Relaxed structures: MgInSe2I

In MgInSe2I, every Se atom was replaced by S or Te. Each began in the structure of MgInSe2I, and the atoms and the lattice relaxed within its symmetry.

MgInTe2I (P2/m), held on the lattice of MgInSe2I, relaxed in PBEsol (GPAW):
{"group": "P2/m", "cell": {"a": 4.514, "b": 3.922, "c": 8.158, "beta": 101.2}, "sites": [["I", "1c", 0, 0, 0.5], ["In", "1d", 0.5, 0, 0], ["Mg", "1h", 0.5, 0.5, 0.5], ["Te", "2n", 0.2447, 0.5, 0.1801]]}
